Relaxed surfaces of NiPd4 (I4/mmm)

Miller indices refer to the conventional cell with roughly a = 2.8 Å, c = 19.1 Å. A slab's termination, or an adsorbate's site, needn't be the most stable one. Unless it was free, the lattice is the bulk crystal's, which may come from another functional.

A (105) slab (5 Ni and 20 Pd atoms, net moment 12.1 μB), relaxed in r2SCAN:
25
Lattice="2.7455 0 0 -1.3728 11.6318 0 0 0 23.3752" pbc="T T F"
Pd 0 8.939 7.171
Pd 1.373 11.37 7.231
Pd 1.373 2.143 7.309
Pd 0 4.58 7.332
Ni 1.373 6.746 7.293
Ni 1.373 5.137 9.418
Pd 0 7.356 9.39
Pd 1.373 9.772 9.446
Pd 1.373 0.541 9.527
Pd 0 2.945 9.594
Pd 0 5.692 11.535
Ni 1.373 3.531 11.688
Pd 1.373 8.139 11.665
Pd 0 10.555 11.71
Pd 0 1.37 11.84
Pd 0 4.117 13.781
Pd 1.373 6.521 13.848
Pd 0 8.922 13.93
Ni 1.373 1.925 13.957
Pd 1.373 11.338 13.985
Pd 0 2.482 16.043
Ni 1.373 0.316 16.082
Pd 1.373 4.92 16.066
Pd 0 7.324 16.144
Pd 1.373 9.755 16.204

A (110) slab (6 Ni and 24 Pd atoms, net moment 13.8 μB), relaxed in r2SCAN:
30
Lattice="3.8828 0 0 -1.9414 9.3908 0 0 0 23.987" pbc="T T F"
Pd 1.924 1.651 7.147
Pd 0.017 7.74 7.147
Pd -0.001 3.702 7.152
Pd 1.942 5.689 7.152
Ni 0 0 7.279
Ni 1.941 0 9.105
Pd -0.021 1.719 9.091
Pd 1.937 3.698 9.062
Pd 0.004 5.693 9.062
Pd 1.962 7.672 9.091
Ni 0 0 11.02
Pd 1.929 1.701 11.029
Pd -0.004 3.711 11.014
Pd 1.946 5.68 11.014
Pd 0.013 7.69 11.029
Ni 1.941 0 12.967
Pd -0.013 1.701 12.958
Pd 1.937 3.711 12.973
Pd 0.004 5.68 12.973
Pd 1.954 7.69 12.958
Ni 0 0 14.882
Pd 1.921 1.719 14.896
Pd -0.004 3.698 14.925
Pd 1.945 5.693 14.925
Pd 0.021 7.672 14.896
Ni 1.941 0 16.708
Pd -0.017 1.651 16.84
Pd 1.941 3.702 16.835
Pd 0.001 5.689 16.835
Pd 1.959 7.74 16.84

A (001) slab (2 Ni and 8 Pd atoms, net moment 4.4 μB), relaxed in r2SCAN:
10
Lattice="2.7455 0 0 0 2.7455 0 0 0 31.0617" pbc="T T F"
Pd 0 0 7.188
Pd 1.373 1.373 9.168
Ni 0 0 10.835
Pd 1.373 1.373 12.524
Pd 0 0 14.534
Pd 1.373 1.373 16.528
Pd 0 0 18.538
Ni 1.373 1.373 20.227
Pd 0 0 21.894
Pd 1.373 1.373 23.874

A (104) slab (9 Ni and 36 Pd atoms, net moment 21.7 μB), relaxed in r2SCAN with the first 17 atoms held:
45
Lattice="2.7455 0 0 0 21.7567 0 0 0 24.6106" pbc="T T F"
Ni 0 17.599 10.36
Pd 1.373 15.452 10.695
Pd 0 13.023 10.865
Pd 1.373 10.604 11.041
Pd 0 8.175 11.21
Ni 1.373 6.028 11.545
Pd 0 3.881 11.88
Pd 1.373 1.452 12.05
Pd 0 20.789 12.226
Pd 1.373 18.36 12.395
Ni 0 16.213 12.73
Pd 1.373 14.066 13.065
Pd 0 11.637 13.235
Pd 1.373 9.218 13.411
Pd 0 6.789 13.581
Ni 1.373 4.642 13.915
Pd 0 2.495 14.25
Pd 0 6.647 7.233
Pd 1.373 4.219 7.326
Pd 0 1.836 7.486
Pd 1.373 21.162 7.683
Ni 0 18.995 8.028
Pd 1.373 16.854 8.317
Pd 0 14.403 8.51
Pd 1.373 11.988 8.677
Pd 0 9.582 8.81
Ni 1.373 7.424 9.2
Pd 0 5.235 9.529
Pd 1.373 2.826 9.691
Pd 0 0.441 9.864
Pd 1.373 19.787 10.054
Pd 1.373 0.076 14.407
Pd 0 19.435 14.581
Pd 1.373 17.012 14.743
Ni 0 14.808 15.138
Pd 1.373 12.535 15.449
Pd 0 10.185 15.626
Pd 1.373 7.804 15.77
Pd 0 5.386 15.963
Ni 1.373 3.262 16.281
Pd 0 1.116 16.609
Pd 1.373 20.481 16.783
Pd 0 18.11 16.939
Ni 0 13.639 17.22
Pd 1.373 15.741 17.157

A (104) slab (9 Ni and 36 Pd atoms, net moment 21.7 μB), relaxed in r2SCAN:
45
Lattice="2.7455 0 0 0 21.7567 0 0 0 24.7699" pbc="T T F"
Pd 0 3.099 7.248
Pd 1.373 0.697 7.362
Ni 0 20.321 7.711
Pd 1.373 18.18 7.949
Pd 0 15.768 8.162
Pd 1.373 13.374 8.333
Pd 0 10.966 8.52
Ni 1.373 8.815 8.861
Pd 0 6.684 9.129
Pd 1.373 4.3 9.294
Pd 0 1.827 9.542
Pd 1.373 21.162 9.736
Ni 0 18.956 9.974
Pd 1.373 16.794 10.356
Pd 0 14.403 10.535
Pd 1.373 12.01 10.702
Pd 0 9.603 10.89
Ni 1.373 7.406 11.16
Pd 0 5.247 11.554
Pd 1.373 2.839 11.693
Pd 0 0.436 11.897
Pd 1.373 19.736 12.027
Ni 0 17.599 12.385
Pd 1.373 15.462 12.743
Pd 0 13.005 12.873
Pd 1.373 10.602 13.077
Pd 0 8.194 13.216
Ni 1.373 6.035 13.609
Pd 0 3.839 13.88
Pd 1.373 1.431 14.068
Pd 0 20.795 14.235
Pd 1.373 18.404 14.414
Ni 0 16.242 14.796
Pd 1.373 14.036 15.033
Pd 0 11.615 15.228
Pd 1.373 9.141 15.476
Pd 0 6.757 15.641
Ni 1.373 4.626 15.909
Pd 0 2.475 16.25
Pd 1.373 0.067 16.437
Pd 0 19.431 16.608
Pd 1.373 17.019 16.82
Ni 0 14.877 17.059
Pd 1.373 12.745 17.408
Pd 0 10.343 17.522

A (215) slab (9 Ni and 36 Pd atoms, net moment 21.5 μB), relaxed in r2SCAN:
45
Lattice="6.1392 0 0 -3.0696 9.8797 0 0 0 23.7371" pbc="T T F"
Pd 0.016 9.248 7.244
Pd 0.633 2.85 7.33
Pd 2.451 5.07 7.287
Pd -1.842 7.144 7.259
Ni 4.817 1.203 7.406
Pd -2.464 9.659 8.199
Pd -0.005 5.434 8.323
Pd 1.839 7.527 8.278
Ni 2.511 1.545 8.424
Pd 4.279 3.417 8.394
Pd 4.322 0.071 9.536
Pd -0.604 7.884 9.512
Ni -0.004 1.927 9.565
Pd 1.85 3.707 9.602
Pd 3.693 5.815 9.555
Pd 1.816 0.435 10.65
Ni 3.686 2.285 10.705
Pd 1.245 6.207 10.694
Pd 3.077 8.263 10.67
Pd -0.596 4.126 10.768
Pd 5.518 0.872 11.826
Ni 1.228 2.67 11.869
Pd 3.077 4.469 11.911
Pd -1.225 6.588 11.865
Pd 0.611 8.632 11.873
Pd 3.051 1.215 12.969
Ni 4.909 3.056 13.032
Pd -1.859 9.014 13.043
Pd 0.64 4.906 13.087
Pd 2.448 6.958 13.068
Pd 0.605 1.633 14.135
Ni 2.459 3.414 14.172
Pd 4.272 5.27 14.201
Pd -0.01 7.337 14.225
Pd 1.832 9.406 14.182
Pd 4.316 1.924 15.343
Ni -0.055 3.796 15.314
Pd -0.609 9.787 15.414
Pd 1.85 5.562 15.538
Pd 3.686 7.693 15.459
Ni 3.778 4.138 16.331
Pd 1.823 2.491 16.407
Pd 0.005 0.271 16.45
Pd -0.63 5.973 16.493
Pd 1.228 8.076 16.478

A (3 1 10) slab (13 Ni and 52 Pd atoms, net moment 31.1 μB), relaxed in r2SCAN:
65
Lattice="8.6822 0 0 0 10.3456 0 0 0 23.8998" pbc="T T F"
Pd 8.673 0.318 7.259
Pd 5.182 6.313 7.326
Pd 6.921 8.465 7.288
Ni 1.603 2.254 7.416
Pd 3.475 4.003 7.382
Pd 6.091 0.672 7.962
Pd 4.34 8.835 8.006
Ni 7.829 2.573 8.081
Pd 0.835 4.524 8.096
Pd 2.613 6.626 8.06
Pd 3.497 1.044 8.575
Pd 1.767 9.167 8.692
Ni 5.281 2.937 8.806
Pd 6.95 4.848 8.81
Pd 0.018 7.027 8.758
Pd 0.894 1.324 9.585
Ni 2.567 3.306 9.597
Pd 6.086 7.357 9.628
Pd 7.825 9.523 9.584
Pd 4.357 5.168 9.68
Pd 6.932 1.711 10.331
Pd 5.188 9.911 10.344
Ni 8.665 3.662 10.354
Pd 3.475 7.734 10.407
Pd 1.725 5.593 10.491
Pd 4.3 2.096 11.056
Ni 6.101 3.996 11.135
Pd 2.62 10.265 11.126
Pd 0.887 8.122 11.172
Pd 7.819 5.934 11.251
Pd 1.724 2.491 11.877
Ni 3.473 4.372 11.95
Pd 6.941 8.475 11.946
Pd 0.004 0.269 11.954
Pd 5.222 6.252 12.022
Pd 7.809 2.81 12.649
Pd 6.059 0.622 12.727
Ni 0.845 4.748 12.764
Pd 2.646 6.648 12.844
Pd 4.325 8.825 12.773
Pd 5.221 3.15 13.409
Pd 3.47 1.01 13.493
Ni 6.963 5.081 13.546
Pd 0.014 7.032 13.568
Pd 1.758 9.178 13.556
Pd 2.589 3.576 14.22
Pd 0.86 1.387 14.272
Ni 4.378 5.437 14.302
Pd 6.051 7.42 14.314
Pd 7.803 9.566 14.316
Pd 6.928 1.717 15.141
Pd 8.678 3.896 15.09
Ni 1.664 5.807 15.094
Pd 5.178 9.922 15.207
Pd 3.449 7.7 15.325
Pd 4.332 2.118 15.839
Pd 6.111 4.219 15.803
Ni 7.799 6.171 15.818
Pd 0.854 8.072 15.938
Pd 2.606 10.255 15.894
Pd 3.47 4.741 16.518
Ni 5.342 6.489 16.484
Pd 0.024 0.278 16.612
Pd 1.764 2.43 16.573
Pd 6.955 8.425 16.641

A (325) slab (14 Ni and 56 Pd atoms, net moment 33.1 μB), relaxed in r2SCAN:
70
Lattice="9.5893 0 0 0.393 9.8914 0 0 0 24.0589" pbc="T T F"
Pd 1.67 9.503 7.249
Pd 7.628 3.5 7.294
Pd 5.594 5.532 7.284
Pd 3.62 7.487 7.267
Ni 9.174 1.475 7.412
Pd 3.231 1.401 7.919
Pd 1.215 3.377 7.882
Pd 7.59 7.347 7.977
Pd 5.536 9.281 7.951
Ni 9.153 5.326 8.054
Pd 1.194 7.17 8.534
Pd 5.166 3.211 8.602
Pd 3.2 5.186 8.573
Pd 7.049 1.206 8.67
Ni 9.189 9.209 8.699
Pd 3.233 9.014 9.43
Pd 0.914 1.12 9.452
Ni 8.786 3.062 9.476
Pd 7.131 5.049 9.491
Pd 5.204 7.043 9.45
Pd 4.776 0.971 10.149
Pd 2.851 2.964 10.107
Pd 0.909 4.941 10.122
Ni 8.805 6.924 10.177
Pd 7.15 8.879 10.192
Ni 8.411 0.811 10.917
Pd 4.764 4.78 10.89
Pd 2.845 6.747 10.873
Pd 0.927 8.706 10.882
Pd 6.711 2.785 10.953
Pd 0.5 2.651 11.636
Pd 2.475 0.666 11.671
Ni 8.412 4.602 11.67
Pd 6.751 6.598 11.701
Pd 4.775 8.573 11.667
Pd 6.338 0.507 12.423
Pd 4.363 2.492 12.388
Pd 2.456 4.476 12.392
Pd 0.481 6.451 12.358
Ni 8.408 8.447 12.389
Pd 0.127 0.373 13.106
Ni 8.016 2.346 13.142
Pd 6.304 4.343 13.177
Pd 4.386 6.302 13.186
Pd 2.467 8.269 13.169
Pd 2.062 2.186 13.91
Pd 9.671 4.17 13.867
Ni 8.015 6.125 13.882
Pd 6.322 8.108 13.937
Pd 3.987 0.194 13.952
Ni 7.642 0.096 14.583
Pd 5.924 2.038 14.607
Pd 3.998 4.035 14.629
Pd 2.027 6.006 14.609
Pd 9.689 8.001 14.567
Pd 9.379 1.952 15.389
Ni 7.632 3.84 15.36
Pd 6.037 5.879 15.525
Pd 4.031 7.863 15.486
Pd 2.065 9.838 15.457
Ni 7.667 7.723 16.004
Pd 3.608 1.756 16.14
Pd 1.695 3.768 16.108
Pd 9.23 5.702 16.081
Pd 6.016 9.672 16.177
Ni 7.254 1.683 16.647
Pd 5.562 3.546 16.81
Pd 3.612 5.563 16.792
Pd 1.637 7.517 16.775
Pd 9.192 9.549 16.765

A (103) slab (10 Ni and 40 Pd atoms, net moment 23.4 μB), relaxed in r2SCAN:
50
Lattice="2.7455 0 0 0 20.5082 0 0 0 26.8519" pbc="T T F"
Ni 0 20.338 7.396
Pd 1.373 18.233 7.651
Pd 0 8.268 7.909
Pd 0 15.881 8.133
Pd 1.373 5.87 8.26
Pd 0 3.53 8.638
Pd 1.373 13.527 8.585
Pd 1.373 1.179 8.997
Pd 0 11.16 9.013
Ni 0 19.404 9.547
Ni 1.373 9.145 9.811
Pd 1.373 17.241 10.184
Pd 0 7.042 10.37
Pd 0 14.844 10.635
Pd 1.373 4.677 10.772
Pd 0 2.311 11.141
Pd 1.373 12.473 11.095
Pd 1.373 20.421 11.483
Pd 0 10.156 11.677
Ni 0 18.303 12.062
Ni 1.373 8.058 12.284
Pd 1.373 16.169 12.663
Pd 0 5.958 12.856
Pd 0 13.776 13.139
Pd 1.373 3.567 13.254
Pd 0 1.173 13.598
Pd 1.373 11.473 13.713
Pd 1.373 19.29 13.996
Pd 0 9.08 14.189
Ni 0 17.19 14.568
Ni 1.373 6.946 14.79
Pd 1.373 15.093 15.175
Pd 0 4.828 15.369
Pd 1.373 2.429 15.711
Pd 0 12.776 15.757
Pd 0 0.064 16.08
Pd 1.373 10.405 16.217
Pd 1.373 18.207 16.482
Pd 0 8.008 16.667
Ni 0 16.104 17.041
Ni 1.373 5.845 17.305
Pd 1.373 14.089 17.839
Pd 0 3.562 17.855
Pd 1.373 1.211 18.214
Pd 0 11.722 18.266
Pd 0 19.379 18.591
Pd 1.373 9.368 18.719
Pd 1.373 16.981 18.943
Pd 0 7.016 19.201
Ni 1.373 4.911 19.456

A (1 0 15) slab (10 Ni and 40 Pd atoms, net moment 21.8 μB), relaxed in r2SCAN:
50
Lattice="2.7455 0 0 -1.3728 22.6318 0 0 0 28.9792" pbc="T T F"
Pd 0 6.229 7.409
Pd 0 3.768 8.454
Pd 1.373 8.354 8.507
Ni 0 10.268 9.441
Pd 0 1.301 9.494
Pd 1.373 5.806 9.744
Pd 1.373 12.235 10.345
Pd 1.373 21.441 10.545
Ni 0 7.794 10.584
Pd 1.373 3.313 10.827
Pd 0 14.338 11.502
Pd 1.373 9.754 11.559
Pd 1.373 18.946 11.589
Ni 0 5.231 11.824
Pd 1.373 0.829 11.87
Pd 1.373 16.434 12.603
Pd 1.373 7.226 12.689
Pd 0 11.853 12.722
Ni 0 2.752 12.923
Pd 0 20.977 12.915
Pd 1.373 4.722 13.918
Pd 0 9.314 13.917
Pd 1.373 13.942 13.879
Pd 0 18.475 13.947
Ni 0 0.294 13.97
Pd 1.373 2.257 15.033
Ni 1.373 20.438 15.009
Pd 0 6.79 15.101
Pd 1.373 11.418 15.062
Pd 0 16.01 15.061
Ni 1.373 17.98 16.056
Pd 0 22.387 16.065
Pd 1.373 8.879 16.258
Pd 0 13.506 16.291
Pd 0 4.298 16.376
Pd 0 19.903 17.109
Ni 1.373 15.501 17.155
Pd 0 1.786 17.39
Pd 0 10.978 17.42
Pd 1.373 6.394 17.477
Pd 0 17.419 18.152
Ni 1.373 12.938 18.395
Pd 1.373 21.922 18.434
Pd 0 8.497 18.634
Pd 0 14.925 19.235
Ni 1.373 10.464 19.538
Pd 1.373 19.431 19.485
Pd 0 12.378 20.472
Pd 1.373 16.964 20.526
Pd 1.373 14.503 21.57

A (107) slab (6 Ni and 24 Pd atoms, net moment 14.1 μB), relaxed in r2SCAN:
30
Lattice="2.7455 0 0 -1.3728 13.436 0 0 0 25.3228" pbc="T T F"
Pd 0 10.59 7.243
Pd 1.373 12.961 7.635
Ni 1.373 1.643 7.923
Pd 0 3.809 8.14
Pd 1.373 6.187 8.565
Pd 0 8.535 8.978
Pd 1.373 10.917 9.569
Ni 0 13.111 9.785
Pd 0 1.875 10.091
Pd 1.373 4.256 10.51
Pd 0 6.629 10.941
Pd 1.373 8.983 11.443
Ni 0 11.152 11.719
Pd 1.373 13.321 11.957
Pd 1.373 2.274 12.46
Pd 0 4.653 12.863
Pd 1.373 7.042 13.366
Ni 0 9.211 13.604
Pd 1.373 11.38 13.88
Pd 1.373 0.298 14.381
Pd 0 2.671 14.813
Pd 1.373 5.052 15.232
Ni 0 7.252 15.537
Pd 1.373 9.446 15.754
Pd 0 11.828 16.345
Pd 0 0.74 16.758
Pd 1.373 3.118 17.183
Ni 0 5.284 17.4
Pd 1.373 7.402 17.688
Pd 0 9.773 18.08
